Relaxed structures: P6/mmm SrPd5(10-10) on Cmcm TaB(111)

5 cells of SrPd5(10-10) on 6 of TaB(111), with [1-213] along [3-1-2]; the film is strained by +4.7% and −1.4% in the plane and −1.2% along its normal. The learned potential PET-MAD placed the film on the substrate, for up to three pairs of terminations. DFT then relaxed up to 6 Å on each side of the interface, with the rest of the substrate held and the rest of the film rigid, and the same atoms of each slab alone.

The interface (72 B, 75 Pd, 15 Sr and 72 Ta atoms), relaxed in r2SCAN+rVV10:
234
Lattice="-5.7217 4.4779 0 -10.091 -13.4338 0 0 0 38.4" pbc="T T F"
B -13.403 -9.548 6.583
B -8.861 -9.548 6.583
B -10.04 -5.07 6.583
B -5.497 -5.07 6.583
B -6.676 -0.593 6.583
B -2.133 -0.593 6.583
Ta -15.682 -8.925 6.725
Ta -11.139 -8.925 6.725
Ta -12.318 -4.447 6.725
Ta -7.776 -4.447 6.725
Ta -8.954 0.031 6.725
Ta -4.412 0.031 6.725
Ta -12.222 -11.629 7.17
B -9.95 -10.903 7.158
Ta -13.401 -7.151 7.17
Ta -8.858 -7.151 7.17
B -11.129 -6.426 7.158
B -6.586 -6.426 7.158
Ta -10.037 -2.673 7.17
Ta -5.495 -2.673 7.17
B -7.765 -1.948 7.158
B -3.222 -1.948 7.158
Ta -6.674 1.805 7.17
B -4.402 2.53 7.158
B -11.056 -10.189 8.689
B -12.235 -5.712 8.689
B -7.693 -5.712 8.689
B -8.872 -1.234 8.689
B -4.329 -1.234 8.689
B -5.508 3.244 8.689
Ta -13.328 -9.479 8.901
Ta -8.785 -9.479 8.901
Ta -9.964 -5.001 8.901
Ta -5.421 -5.001 8.901
Ta -6.6 -0.523 8.901
Ta -2.058 -0.523 8.901
Ta -9.88 -12.202 9.31
Ta -11.059 -7.724 9.31
Ta -6.517 -7.724 9.31
Ta -7.696 -3.246 9.31
Ta -3.153 -3.246 9.31
Ta -4.332 1.232 9.31
B -12.153 -11.49 9.507
B -13.332 -7.012 9.507
B -8.79 -7.012 9.507
B -9.969 -2.534 9.507
B -5.426 -2.534 9.507
B -6.605 1.944 9.507
B -13.254 -10.778 10.885
B -8.711 -10.778 10.885
B -9.89 -6.3 10.885
B -5.347 -6.3 10.885
B -6.526 -1.822 10.885
B -1.984 -1.822 10.885
Ta -10.982 -10.061 11.067
Ta -12.161 -5.583 11.067
Ta -7.619 -5.583 11.067
Ta -8.798 -1.105 11.067
Ta -4.255 -1.105 11.067
Ta -5.434 3.373 11.067
Ta -13.255 -8.307 11.519
Ta -8.713 -8.307 11.519
Ta -9.892 -3.829 11.519
Ta -5.349 -3.829 11.519
Ta -6.528 0.649 11.519
Ta -1.985 0.649 11.519
B -9.805 -12.07 11.707
B -10.984 -7.592 11.707
B -6.441 -7.592 11.707
B -7.62 -3.114 11.707
B -3.078 -3.114 11.707
B -4.256 1.364 11.707
B -10.897 -11.347 13.069
B -12.076 -6.869 13.069
B -7.534 -6.869 13.069
B -8.713 -2.391 13.069
B -4.17 -2.391 13.069
B -5.349 2.087 13.069
Ta -13.168 -10.632 13.256
Ta -8.626 -10.632 13.256
Ta -9.805 -6.154 13.256
Ta -5.262 -6.154 13.256
Ta -6.441 -1.676 13.256
Ta -1.899 -1.676 13.256
Ta -15.44 -8.888 13.697
Ta -10.896 -8.885 13.704
Ta -12.072 -4.405 13.71
Ta -7.533 -4.404 13.719
Ta -8.714 0.073 13.722
Ta -4.18 0.071 13.708
B -13.169 -8.167 13.898
B -8.623 -8.16 13.907
B -9.799 -3.68 13.914
B -5.261 -3.681 13.918
B -6.45 0.789 13.92
B -1.906 0.795 13.889
B -3.002 1.513 15.247
B -14.266 -7.453 15.251
B -9.707 -7.452 15.269
B -10.882 -2.966 15.275
B -6.347 -2.963 15.282
B -7.541 1.514 15.284
Ta -10.811 -11.209 15.44
Ta -11.981 -6.734 15.447
Ta -7.439 -6.723 15.459
Ta -8.616 -2.244 15.487
Ta -4.092 -2.236 15.486
Ta -5.277 2.236 15.462
Ta -13.094 -9.475 15.892
Ta -8.536 -9.48 15.894
Ta -9.714 -4.994 15.911
Ta -5.178 -4.993 15.918
Ta -1.836 -0.495 15.869
Ta -6.37 -0.494 15.952
B -10.794 -8.773 16.08
B -15.363 -8.747 16.061
B -11.976 -4.271 16.082
B -7.436 -4.279 16.11
B -8.626 0.214 16.125
B -4.104 0.222 16.091
B -11.892 -8.086 17.304
B -7.356 -8.049 17.337
B -10.729 -12.474 17.442
B -8.532 -3.573 17.393
B -4.001 -3.59 17.422
B -5.207 0.999 17.485
Ta -14.173 -7.342 17.619
Ta -2.904 1.679 17.581
Ta -9.626 -7.353 17.665
Ta -6.264 -2.853 17.675
Ta -10.806 -2.838 17.682
Ta -7.493 1.716 17.656
Ta -10.702 -10.057 18.119
Ta -11.918 -5.562 18.081
Ta -5.256 3.487 18.113
B -13.013 -9.4 18.241
B -8.48 -9.421 18.231
Ta -7.387 -5.579 18.163
B -9.644 -4.878 18.211
B -5.077 -4.867 18.235
Ta -8.553 -1.043 18.234
Ta -4.039 -0.933 18.183
B -1.725 -0.29 18.154
B -6.278 -0.255 18.317
Pd -7.353 -8.046 19.441
Pd -11.914 -7.896 19.367
Pd -8.436 -3.466 19.558
Pd -3.861 -3.072 19.567
Pd -4.581 1.531 19.675
Pd -12.242 -10.99 20.081
Pd -8.556 -10.706 20.075
Pd -6.394 -1.75 20.051
Pd -2.028 -0.919 20.113
Pd -14.085 -9.098 20.244
Pd -10.158 -5.557 20.155
Pd -5.866 -4.609 20.203
Pd -7.065 0.82 20.198
Pd -10.845 -2.791 20.489
Pd -9.652 -8.249 20.605
Pd -8.955 -0.987 20.972
Pd -10.503 -12.489 21.125
Pd -7.698 -6.154 21.192
Pd -4.487 -0.507 21.263
Pd -12.027 -6.855 21.597
Pd -5.45 -5.711 22.632
Pd -6.857 -0.482 22.586
Pd -2.548 0.587 22.558
Sr -11.227 -9.774 22.743
Sr -6.967 -8.784 22.709
Pd -14.203 -7.596 22.653
Pd -9.755 -6.625 22.711
Sr -8.318 -3.539 22.725
Sr -5.443 2.641 22.665
Sr -3.914 -2.836 22.772
Pd -4.702 -0.006 24.115
Pd -10.546 -12.51 24.213
Pd -7.613 -6.212 24.212
Pd -9.006 -0.923 24.182
Pd -11.967 -7.102 24.251
Pd -8.722 -10.704 24.96
Pd -13.737 -8.912 24.96
Pd -9.43 -8.017 24.96
Pd -10.137 -5.331 24.96
Pd -5.83 -4.435 24.96
Pd -10.845 -2.643 24.96
Pd -6.538 -1.748 24.96
Pd -2.231 -0.852 24.96
Pd -7.245 0.938 24.96
Pd -2.938 1.834 24.96
Pd -11.23 -9.808 25.735
Pd -6.923 -8.913 25.735
Pd -8.338 -3.539 25.735
Pd -4.031 -2.643 25.735
Pd -5.446 2.73 25.735
Sr -10.516 -12.492 27.245
Pd -13.383 -10.259 27.247
Pd -9.076 -9.363 27.247
Sr -11.931 -7.118 27.245
Sr -7.624 -6.223 27.245
Pd -10.491 -3.99 27.247
Pd -6.184 -3.094 27.247
Pd -1.877 -2.198 27.247
Sr -9.039 -0.849 27.245
Sr -4.732 0.046 27.245
Pd -11.229 -9.809 28.725
Pd -6.922 -8.914 28.725
Pd -8.336 -3.54 28.725
Pd -4.03 -2.645 28.725
Pd -5.444 2.729 28.725
Pd -8.723 -10.703 29.553
Pd -13.732 -8.918 29.552
Pd -9.425 -8.022 29.552
Pd -10.138 -5.329 29.553
Pd -5.831 -4.434 29.553
Pd -10.84 -2.649 29.552
Pd -6.533 -1.753 29.552
Pd -2.226 -0.858 29.552
Pd -7.246 0.94 29.553
Pd -2.939 1.835 29.553
Pd -10.52 -12.498 30.33
Pd -11.935 -7.125 30.33
Pd -7.628 -6.229 30.33
Pd -9.043 -0.856 30.33
Pd -4.736 0.04 30.33
Sr -11.224 -9.809 31.668
Sr -6.917 -8.913 31.668
Sr -8.332 -3.54 31.668
Sr -4.025 -2.644 31.668
Sr -5.44 2.729 31.668
Pd -14.089 -7.573 31.851
Pd -9.783 -6.678 31.851
Pd -5.476 -5.782 31.851
Pd -6.891 -0.409 31.851
Pd -2.584 0.487 31.851

The strained slab of P6/mmm SrPd5(10-10) alone (75 Pd and 15 Sr atoms), relaxed in r2SCAN+rVV10:
90
Lattice="-5.7217 4.4779 0 -10.091 -13.4338 0 0 0 25.6" pbc="T T F"
Pd -11.263 -9.784 6.812
Pd -6.958 -8.885 6.807
Pd -8.369 -3.523 6.814
Pd -4.066 -2.613 6.809
Pd -5.477 2.746 6.809
Pd -8.767 -10.65 7.395
Pd -13.759 -8.919 7.397
Pd -9.45 -8.021 7.398
Pd -10.189 -5.279 7.395
Pd -5.872 -4.382 7.394
Pd -10.864 -2.649 7.397
Pd -6.561 -1.753 7.397
Pd -2.248 -0.858 7.398
Pd -7.296 0.99 7.395
Pd -2.983 1.886 7.395
Pd -10.556 -12.468 8.003
Pd -11.971 -7.102 8.005
Pd -7.665 -6.197 7.997
Pd -9.078 -0.831 8.011
Pd -4.772 0.067 7.997
Pd -14.126 -7.543 9.641
Pd -9.817 -6.647 9.641
Pd -5.513 -5.753 9.641
Pd -6.924 -0.378 9.641
Pd -2.62 0.517 9.641
Sr -11.261 -9.782 9.676
Sr -6.955 -8.885 9.673
Sr -8.37 -3.512 9.677
Sr -4.066 -2.616 9.675
Sr -5.48 2.759 9.674
Pd -10.557 -12.468 11.162
Pd -11.972 -7.094 11.16
Pd -7.665 -6.199 11.162
Pd -9.08 -0.824 11.16
Pd -4.773 0.071 11.162
Pd -8.758 -10.676 11.927
Pd -13.772 -8.884 11.928
Pd -9.465 -7.989 11.928
Pd -10.172 -5.303 11.927
Pd -5.865 -4.407 11.927
Pd -10.88 -2.615 11.928
Pd -6.573 -1.72 11.928
Pd -2.266 -0.824 11.928
Pd -7.28 0.966 11.927
Pd -2.973 1.862 11.927
Pd -11.265 -9.78 12.703
Pd -6.958 -8.885 12.703
Pd -8.373 -3.511 12.703
Pd -4.066 -2.615 12.703
Pd -5.481 2.758 12.703
Sr -10.552 -12.464 14.213
Pd -13.418 -10.231 14.215
Pd -9.111 -9.335 14.215
Sr -11.966 -7.09 14.213
Sr -7.659 -6.195 14.213
Pd -10.526 -3.962 14.215
Pd -6.219 -3.066 14.215
Pd -1.913 -2.17 14.215
Sr -9.074 -0.821 14.213
Sr -4.767 0.074 14.213
Pd -11.264 -9.781 15.693
Pd -6.957 -8.886 15.693
Pd -8.372 -3.512 15.693
Pd -4.065 -2.617 15.693
Pd -5.479 2.757 15.693
Pd -8.758 -10.675 16.52
Pd -13.767 -8.89 16.52
Pd -9.46 -7.994 16.52
Pd -10.173 -5.301 16.52
Pd -5.866 -4.406 16.52
Pd -10.875 -2.621 16.52
Pd -6.568 -1.725 16.52
Pd -2.261 -0.83 16.52
Pd -7.281 0.968 16.52
Pd -2.974 1.863 16.52
Pd -10.556 -12.47 17.298
Pd -11.97 -7.097 17.298
Pd -7.663 -6.201 17.298
Pd -9.078 -0.828 17.298
Pd -4.771 0.068 17.298
Sr -11.259 -9.781 18.636
Sr -6.952 -8.885 18.636
Sr -8.367 -3.512 18.636
Sr -4.06 -2.616 18.636
Sr -5.475 2.757 18.636
Pd -14.125 -7.545 18.819
Pd -9.818 -6.65 18.819
Pd -5.511 -5.754 18.819
Pd -6.926 -0.381 18.819
Pd -2.619 0.515 18.819
